Relaxed structures: amorphous Co52Fe28P20

A learned potential made each cell by melting and quenching, and DFT then relaxed it at 0 K.

A cell of the glass, with its volume free (Co52Fe28P20), relaxed in r2SCAN:
100
Lattice="10.408 0 0 0 10.408 0 0 0 10.408" pbc="T T T"
P 7.6 0.41 0.119
Fe 5.221 0.728 0.051
Co 8.561 6.346 0.107
Co 2.599 8.358 0.134
Co 0.925 6.546 0.196
Co 10.067 4.259 0.289
P 0.866 0.548 0.505
Fe 4.852 3.63 0.55
Co 3.447 6.072 0.648
Co 7.155 4.39 0.883
Fe 3.071 1.787 0.975
Co 0.263 8.95 0.994
P 5.13 7.737 1.161
Co 6.887 2.082 1.278
Co 4.169 9.699 1.53
Co 0.964 2.51 1.631
Fe 9.266 0.642 1.682
Co 7.168 7.224 1.862
P 8.896 5.191 1.983
Co 6.855 9.915 1.984
Fe 1.128 5.02 2.226
Co 10.055 6.94 2.201
Fe 1.959 7.553 2.207
P 8.786 8.758 2.211
Co 9.011 2.977 2.35
Fe 3.271 3.934 2.305
Fe 2.042 10.272 2.423
Co 5.058 5.89 2.586
Fe 4.915 1.585 2.68
P 5.7 3.728 2.657
P 7.537 1.378 3.229
Co 5.271 8.432 3.363
Co 7.293 4.915 3.459
Co 0.248 0.982 3.569
P 3.022 5.983 3.606
Fe 2.627 1.995 3.689
Co 0.404 8.942 3.679
P 0.481 3.128 3.751
P 3.968 10.143 3.809
Co 8.559 10.019 3.949
Co 9.737 4.925 4.034
Co 8.627 7.321 3.99
P 6.544 6.804 4.085
Co 2.795 8.29 4.316
Fe 6.206 -0.001 4.532
Co 4.429 4.141 4.515
Co 0.767 6.698 4.488
Co 1.851 4.466 4.74
Fe 6.489 2.798 4.785
Fe 9.002 2.185 4.98
Co 4.589 6.752 5.014
Co 4.389 1.35 5.349
Fe 2.15 10.387 5.317
P 8.175 4.361 5.393
P 9.237 8.596 5.543
Co 10.218 0.122 5.697
Co 1.001 2.162 5.802
P 3.017 3.004 5.871
Co 6.324 5.302 5.931
Fe 6.942 8.115 5.892
Co 4.641 9.174 5.935
Fe 7.969 0.208 6.224
Fe 9.261 6.426 6.248
Co 0.96 8.428 6.251
Fe 10.209 4.13 6.434
P 2.986 7.455 6.393
Fe 3.643 5.215 6.612
P 6.116 1.372 6.702
Co 1.282 6.041 6.801
Fe 4.891 3.204 7.106
Fe 7.659 3.036 7.181
Co 2.824 1.33 7.359
Co 5.037 7.019 7.541
Co 9.521 1.612 7.568
Co 8.99 8.898 7.712
Fe 0.961 0.127 7.751
Co 1.976 3.846 7.751
Co 3.043 9.07 7.821
P 6.2 8.974 7.883
Co 4.771 0.325 8.118
P 6.119 4.972 8.071
Fe 7.578 6.887 8.137
Co 7.28 0.51 8.424
P 10.02 3.6 8.585
Fe 10.159 5.987 8.59
Co 2.625 6.54 8.726
Fe 0.996 8.359 8.798
Co 8.027 4.585 9.029
Co 4.158 4.808 9.027
Co 3.738 2.454 9.186
Fe 6.287 2.732 9.237
Fe 1.169 2.087 9.342
Co 4.701 8.532 9.55
Co 9.579 10.378 9.56
Co 2.866 0.136 9.673
P 9.44 8.096 9.764
Co 8.683 2.32 9.889
Co 7.259 8.69 9.856
Co 5.992 6.233 10.068
Fe 2.111 4.222 10.294

A cell of the glass, with its volume free (Co52Fe28P20), relaxed in r2SCAN:
100
Lattice="10.395 0 0 0 10.395 0 0 0 10.395" pbc="T T T"
Fe 3.724 7.283 0.018
Co 5.748 4.08 0.087
Co 1.55 5.626 0.32
Co 6.422 8.27 0.347
Co 5.795 1.699 0.414
Co 8.098 2.696 0.634
Co 9.998 0.763 0.683
P 3.679 5.086 0.742
Co 4.703 9.937 0.696
P 1.042 2.487 0.793
Co 9.546 6.338 1.067
Co 9.092 8.847 1.155
Fe 5.671 6.216 1.263
Fe 1.111 8.004 1.276
Fe 2.007 0.204 1.391
P 7.804 4.82 1.543
Fe 9.996 3.962 1.571
Co 3.818 2.105 1.713
P 3.226 8.698 1.705
P 6.798 9.635 1.946
Co 2.157 3.892 2.252
Fe 8.265 0.921 2.351
Fe 6.319 2.88 2.414
Co 2.991 6.585 2.432
P 0.869 5.861 2.5
Fe 7.655 7.38 2.452
Co 4.514 4.416 2.559
Co 5.248 0.579 2.829
Co 5.124 8.405 2.76
Co 0.544 1.894 2.95
Co 0.111 9.908 2.885
Co 10.017 7.656 3.224
P 2.627 1.169 3.369
Co 6.696 5.15 3.353
Fe 8.499 3.05 3.54
Co 9.065 5.482 3.455
P 4.899 6.388 3.53
Fe 2.148 8.923 3.701
Co 0.512 4.208 4.006
Fe 4.458 2.681 4.109
Fe 6.781 1.183 4.419
Co 2.992 4.849 4.394
Co 9.107 0.458 4.552
Co 1.415 6.612 4.58
P 8.582 8.577 4.636
P 5.443 9.539 4.646
Co 6.566 7.529 4.766
P 10.163 2.357 5.046
Co 3.775 0.526 5.088
Fe 2.182 2.781 5.195
Co 6.587 3.36 5.168
Co 3.693 7.47 5.194
Co 1.221 0.6 5.337
P 7.461 5.474 5.313
Co 0.289 8.823 5.306
Co 5.188 5.353 5.388
Co 9.437 6.581 5.499
Co 9.045 4.119 5.913
P 2.516 9.22 6.074
Fe 7.225 9.777 6.063
Fe 0.914 4.714 6.259
Fe 8.117 2.004 6.422
Co 4.203 3.449 6.356
Fe 5.64 1.55 6.637
Co 3.113 5.617 6.673
Fe 4.768 9.259 6.794
Fe 9.741 0.216 6.896
Fe 1.006 7.146 6.854
Co 5.257 6.887 7.126
Co 0.349 2.391 7.161
Fe 9.097 8.211 7.19
Fe 2.961 1.1 7.311
Fe 6.297 4.365 7.533
Co 2.335 3.397 7.842
P 7.564 6.562 7.844
Co 1.13 9.416 7.755
Co 9.571 5.726 7.934
Fe 3.025 7.591 8.049
P 7.606 0.368 8.079
P 8.899 3.601 8.101
Co 6.911 8.668 8.287
P 1.508 5.484 8.469
Co 4.675 2.762 8.609
Fe 5.4 0.359 8.801
Co 7.038 2.465 8.79
Fe 3.992 5.121 8.796
Co 9.33 1.594 8.94
P 4.894 8.533 9.035
Co 1.404 1.373 9.248
Co 9.263 9.491 9.152
Co 5.966 6.381 9.321
Co 3.025 9.758 9.295
Co 0.319 3.763 9.417
Fe 0.39 7.439 9.351
Co 8.004 4.85 9.726
Co 8.37 7.32 9.79
P 3.621 1.323 9.963
P 0.878 9.628 10.006
Co 2.768 3.347 10.193
Fe 7.579 0.263 10.383

A cell of the glass, with its volume free (Co52Fe28P20), relaxed in r2SCAN:
100
Lattice="10.4022 0 0 0 10.4022 0 0 0 10.4022" pbc="T T T"
P 10.153 4.791 0.042
Co 3.721 1.66 0.114
Co 3.69 4.278 0.071
Co 8.855 3.067 0.238
P 10.18 1.161 0.388
Co 3.047 6.758 0.393
Fe 9.854 7.095 0.513
Co 6.38 4.186 0.623
Fe 7.407 6.8 0.683
Co 5.681 0.319 0.837
Co 5.33 7.963 0.79
Co 3.479 9.489 0.821
P 1.549 8.515 0.895
P 6.914 2.111 1.084
Co 1.639 5.01 1.422
Fe 10.076 9.532 1.549
Fe 1.844 0.829 1.573
Co 7.432 9.225 1.675
Co 0.49 2.806 1.854
Fe 8.743 1.324 2.05
Co 2.855 3.096 1.973
Fe 4.51 5.37 2.061
Co 5.168 2.827 2.333
Fe 9.703 5.139 2.378
P 6.973 5.388 2.382
P 5.226 9.286 2.501
Fe 0.841 7.285 2.645
Co 3.48 7.686 2.607
Co 3.983 0.76 2.689
Co 7.726 3.445 2.801
Fe 8.742 7.535 2.843
Co 6.147 7.269 3.084
Fe 6.428 0.882 3.302
Fe 2.021 9.491 3.255
P 8.702 10.034 3.363
P 2.307 5.866 3.459
Co 0.195 0.779 3.621
P 9.667 2.908 3.586
Co 2.143 1.884 3.897
Fe 3.607 3.967 4.032
Co 1.058 4.096 4.084
Co 5.941 4.505 4.27
Co 8.139 5.685 4.261
Co 10.293 8.798 4.337
Fe 4.313 6.423 4.423
Fe 7.287 8.943 4.545
Co 8.338 1.512 4.563
Co 4.677 8.993 4.583
P 3.354 0.313 4.829
Co 4.702 2.049 4.849
Fe 0.157 6.226 4.763
Co 2.157 7.948 5.095
P 6.722 2.699 5.328
P 8.775 7.584 5.415
Co 8.994 3.881 5.492
Fe 6.392 6.701 5.567
Co 1.381 10.316 5.642
Co 2.546 5.426 5.727
Fe 0.199 2.136 5.854
Co 2.584 2.875 6.026
Fe 9.223 10.313 6.027
Co 6.531 0.369 6.068
Fe 4.69 4.68 6.365
Co 0.531 4.658 6.644
Fe 4.009 7.372 6.589
P 5.799 8.729 6.582
Co 0.077 8.169 6.83
Fe 4.208 10.27 6.813
Co 8.179 2.042 6.948
Co 8.561 5.994 6.864
Co 6.978 4.235 6.972
P 1.614 6.659 7.234
Co 7.844 8.555 7.206
Fe 5.173 2.238 7.281
Co 2.398 8.984 7.603
P 0.558 10.144 7.674
Co 2.364 1.156 7.92
P 1.07 2.975 7.9
Fe 6.101 6.564 7.946
P 7.869 0.192 8.106
Co 9.29 3.798 8.093
Fe 3.314 3.482 8.229
Co 3.542 5.949 8.395
Co 9.947 1.394 8.616
Co 10.106 6.251 8.588
Co 5.747 0.441 8.721
P 5.463 4.211 8.754
P 8.212 7.237 8.93
Co 4.476 8.234 8.945
Fe 7.06 2.534 9.049
P 3.646 10.274 9.147
Co 1.562 4.92 9.161
Fe 7.762 5.063 9.26
Co 1.518 7.617 9.253
Fe 9.641 8.973 9.319
Co 6.897 8.852 9.653
Co 1.345 10.227 9.825
Co 5.266 6.056 10.07
Fe 1.612 2.7 10.152
Co 8.033 0.523 10.251

A cell of the glass, with its volume free (Co52Fe28P20), relaxed in r2SCAN:
100
Lattice="10.4001 0 0 0 10.4001 0 0 0 10.4001" pbc="T T T"
Co 3.992 6.804 0.028
Co 5.838 2.499 0.199
Co 6.312 6.861 0.328
Co 3.726 4.078 0.38
Fe 7.777 4.851 0.411
Co 7.247 0.405 0.458
P 8.02 2.394 0.533
Co 8.646 7.408 0.491
Co 1.334 9.915 0.491
P 2.137 5.92 0.629
Co 1.436 3.231 0.702
P 0.339 1.399 1.026
Fe 9.149 9.683 1.215
Co 4.855 0.068 1.329
Fe 0.69 7.72 1.586
Co 9.602 3.752 1.676
P 9.458 5.933 1.855
P 5.036 7.484 2.007
Fe 2.526 0.85 2.123
Fe 5.324 4.94 2.11
Fe 2.877 8.699 2.13
Co 6.931 8.744 2.077
Co 4.678 2.521 2.26
Co 7.197 3.41 2.306
Co 8.961 1.466 2.362
Co 1.09 5.197 2.375
P 2.872 3.825 2.482
Co 7.383 6.253 2.485
Fe 6.62 0.834 2.737
Co 0.407 9.908 2.943
Fe 3.212 6.257 2.996
Co 9.122 7.896 3.105
Fe 0.623 2.882 3.361
Fe 4.957 9.344 3.546
P 8.512 10.06 3.552
Co 9.467 5.322 3.943
Co 1.187 7.423 3.934
P 4.617 1.121 3.97
P 8.592 3.069 3.981
Co 2.853 2.369 4.085
Co 5.472 6.841 4.081
Co 6.113 2.839 4.304
P 1.401 0.746 4.442
Fe 6.953 4.898 4.43
Fe 4.33 4.417 4.491
P 3.103 8.428 4.452
Co 7.166 8.766 4.737
Co 9.662 1.184 4.833
Fe 1.688 4.823 4.781
P 8.139 6.816 4.839
Fe 6.582 0.639 5.215
Fe 9.987 9.004 5.186
Co 3.227 0.112 5.421
Co 10.099 3.673 5.577
Co 3.55 6.449 5.572
Co 4.818 8.52 5.904
Co 4.437 2.308 5.95
Fe 10.294 6.588 6.009
Co 7.829 2.695 6.122
Fe 1.699 2.536 6.155
Co 6.221 6.593 6.329
Fe 1.795 8.416 6.312
Co 5.865 4.232 6.493
Fe 8.381 5.153 6.573
Fe 8.629 0.115 6.828
Fe 0.812 0.408 6.767
Co 3.222 4.232 6.823
Fe 8.096 7.939 6.889
P 1.88 6.15 6.988
P 6.144 1.754 7.249
Co 6.441 9.785 7.205
Co 9.759 2.179 7.401
Co 10.247 8.847 7.618
P 3.991 9.722 7.555
Co 3.181 1.366 7.731
Fe 0.644 4.324 7.668
Co 3.335 7.591 7.956
Co 4.86 5.709 8.101
Fe 4.745 3.059 8.487
Fe 9.653 6.795 8.486
Co 5.585 8.033 8.5
Co 7.131 3.7 8.564
Fe 7.257 6.277 8.603
Co 1.919 9.779 8.575
Co 7.718 1.397 8.718
P 9.048 4.699 8.682
Co 2.526 5.435 8.934
Co 1.187 1.665 8.993
P 2.543 3.306 8.956
Co 8.025 9.085 8.999
Co 5.288 0.438 9.152
Co 9.74 0.374 9.351
Co 1.595 7.576 9.6
Co 9.689 2.961 9.738
P 10.17 8.651 9.833
P 5.611 4.801 9.969
Fe 3.628 9.186 10.136
Co 0.094 5.396 10.332
P 6.187 9.037 10.327
Fe 3.398 1.531 10.378
